Relaxed structures: Im-3m Li(100) on Fm-3m Rh2P(111)

8 cells of Li(100) on 7 of Rh2P(111), with [010] along [1-21]; the film is strained by −2.1% and −3.1% in the plane and +5.2% along its normal. The learned potential PET-MAD placed the film on the substrate, for up to three pairs of terminations. DFT then relaxed up to 6 Å on each side of the interface, with the rest of the substrate held and the rest of the film rigid, and the same atoms of each slab alone.

The interface (Li56P28Rh56), relaxed in r2SCAN+rVV10:
140
Lattice="0 6.7336 0 -13.6069 -3.3668 0 0 0 35.84" pbc="T T F"
Rh -13.604 -1.126 6.537
Rh -9.716 -1.126 6.537
Rh -5.828 -1.126 6.537
Rh -11.66 2.241 6.537
Rh -7.772 2.241 6.537
Rh -3.885 2.241 6.537
Rh -1.941 5.608 6.537
P -11.661 -0.003 7.26
P -7.773 -0.003 7.26
P -3.886 -0.003 7.26
P -13.605 3.364 7.26
P -9.717 3.364 7.26
P -5.83 3.364 7.26
P -1.942 3.364 7.26
Rh -11.661 -2.246 8.074
Rh -13.605 1.121 8.074
Rh -9.717 1.121 8.074
Rh -5.829 1.121 8.074
Rh -1.942 1.121 8.074
Rh -7.773 4.487 8.074
Rh -3.886 4.487 8.074
Rh -11.662 0 9.638
Rh -7.775 0 9.638
Rh -3.887 0 9.638
Rh 0.001 0 9.638
Rh -9.718 3.366 9.638
Rh -5.831 3.366 9.638
Rh -1.943 3.366 9.638
P -11.664 -2.243 10.429
P -9.72 1.124 10.429
P -5.832 1.124 10.429
P -1.944 1.124 10.429
P -7.776 4.49 10.429
P -3.888 4.491 10.429
P -0.001 4.49 10.429
Rh -9.719 -1.122 11.213
Rh -5.832 -1.122 11.213
Rh -11.663 2.244 11.213
Rh -7.775 2.244 11.213
Rh -3.888 2.244 11.213
Rh 0 2.244 11.213
Rh -1.944 5.611 11.213
Rh -11.667 -2.25 12.796
Rh -9.718 1.118 12.791
Rh -5.816 1.125 12.801
Rh -1.932 1.119 12.806
Rh -7.77 4.484 12.797
Rh -3.898 4.488 12.806
Rh -0.014 4.492 12.8
P -9.719 -1.134 13.569
P -5.817 -1.126 13.602
P -11.665 2.246 13.583
P -7.774 2.247 13.583
P -3.894 2.245 13.599
P -0.015 2.239 13.601
P -1.938 5.611 13.599
Rh -11.68 0.003 14.353
Rh -7.76 0.003 14.355
Rh -3.863 0.004 14.404
Rh -9.72 3.347 14.388
Rh -13.588 3.358 14.431
Rh -5.852 3.36 14.43
Rh -1.971 3.37 14.402
Rh -9.718 -1.126 15.895
Rh -5.8 -1.098 15.97
Rh -11.616 2.208 15.989
Rh -7.818 2.211 15.989
Rh -3.914 2.239 16
Rh -0.028 2.267 15.967
Rh -1.915 5.603 15.999
P -11.66 -0.003 16.679
P -7.776 -0.001 16.681
P -3.864 0.029 16.788
P -13.587 3.342 16.828
P -9.718 3.312 16.818
P -5.85 3.346 16.825
P -1.966 3.394 16.787
Rh -11.651 -2.214 17.38
Rh -7.787 4.522 17.382
Rh -1.924 1.146 17.498
Rh -3.905 4.515 17.502
Rh -9.718 0.968 17.595
Rh -13.55 1.096 17.556
Rh -5.886 1.099 17.558
Li -3.966 2.315 18.694
Li -11.517 2.387 18.693
Li -7.922 2.39 18.695
Li -1.86 5.678 18.693
Li -11.759 -0.377 19.131
Li -7.678 -0.375 19.133
Li -4.507 -0.384 19.145
Li -1.32 2.981 19.146
Li -13.453 -2.65 19.413
Li -9.72 -2.302 19.358
Li -5.985 4.089 19.419
Li -9.719 1.069 20.38
Li -13.362 1.311 20.449
Li -6.067 1.312 20.444
Li -2.647 0.95 20.576
Li -3.177 4.327 20.58
Li -11.436 2.938 21.943
Li -7.997 2.935 21.941
Li -11.455 -0.747 22.033
Li -7.976 -0.749 22.034
Li -4.761 -0.7 22.188
Li -1.065 2.663 22.186
Li -4.574 2.692 22.292
Li -1.25 6.052 22.298
Li -13.117 -2.34 23.994
Li -9.715 -2.34 23.994
Li -13.117 1.027 23.994
Li -9.715 1.027 23.994
Li -6.313 1.027 23.994
Li -2.912 1.027 23.994
Li -6.313 4.394 23.994
Li -2.912 4.394 23.994
Li -11.417 -0.652 25.767
Li -8.015 -0.652 25.767
Li -4.614 -0.652 25.767
Li -11.417 2.715 25.767
Li -8.015 2.715 25.767
Li -4.614 2.715 25.767
Li -1.212 2.715 25.767
Li -1.212 6.082 25.767
Li -13.117 -2.329 27.557
Li -9.715 -2.329 27.557
Li -13.117 1.038 27.557
Li -9.715 1.038 27.557
Li -6.313 1.038 27.557
Li -2.912 1.038 27.557
Li -6.313 4.405 27.557
Li -2.912 4.405 27.557
Li -11.416 -0.643 29.487
Li -8.015 -0.643 29.487
Li -4.613 -0.643 29.487
Li -11.416 2.724 29.487
Li -8.015 2.724 29.487
Li -4.613 2.724 29.487
Li -1.211 2.724 29.487
Li -1.211 6.09 29.487

The strained slab of Im-3m Li(100) alone (Li56), relaxed in r2SCAN+rVV10:
56
Lattice="0 6.7336 0 -13.6069 -3.3668 0 0 0 24" pbc="T T F"
Li -11.419 -0.686 6.508
Li -8.017 -0.686 6.508
Li -4.615 -0.685 6.508
Li -11.419 2.681 6.508
Li -8.017 2.681 6.508
Li -4.615 2.681 6.508
Li -1.214 2.681 6.508
Li -1.214 6.048 6.508
Li -13.119 -2.371 8.437
Li -9.718 -2.371 8.437
Li -13.119 0.996 8.437
Li -9.718 0.996 8.437
Li -6.316 0.996 8.437
Li -2.914 0.996 8.437
Li -6.316 4.362 8.437
Li -2.914 4.362 8.437
Li -11.419 -0.694 10.228
Li -8.017 -0.694 10.228
Li -4.615 -0.694 10.228
Li -11.419 2.673 10.228
Li -8.017 2.673 10.228
Li -4.615 2.673 10.228
Li -1.214 2.673 10.228
Li -1.214 6.04 10.228
Li -13.119 -2.382 11.999
Li -9.717 -2.382 11.999
Li -13.119 0.985 11.999
Li -9.717 0.985 11.999
Li -6.316 0.985 11.999
Li -2.914 0.985 11.999
Li -6.316 4.352 11.999
Li -2.914 4.352 11.999
Li -11.419 -0.694 13.773
Li -8.018 -0.694 13.773
Li -4.616 -0.694 13.773
Li -11.419 2.673 13.773
Li -8.018 2.673 13.773
Li -4.616 2.673 13.773
Li -1.214 2.673 13.773
Li -1.214 6.04 13.773
Li -13.119 -2.371 15.563
Li -9.717 -2.371 15.563
Li -13.119 0.996 15.563
Li -9.717 0.996 15.563
Li -6.316 0.996 15.563
Li -2.914 0.996 15.563
Li -6.316 4.363 15.563
Li -2.914 4.363 15.563
Li -11.419 -0.685 17.492
Li -8.017 -0.685 17.492
Li -4.615 -0.685 17.492
Li -11.419 2.682 17.492
Li -8.017 2.682 17.492
Li -4.615 2.682 17.492
Li -1.213 2.682 17.492
Li -1.213 6.049 17.492
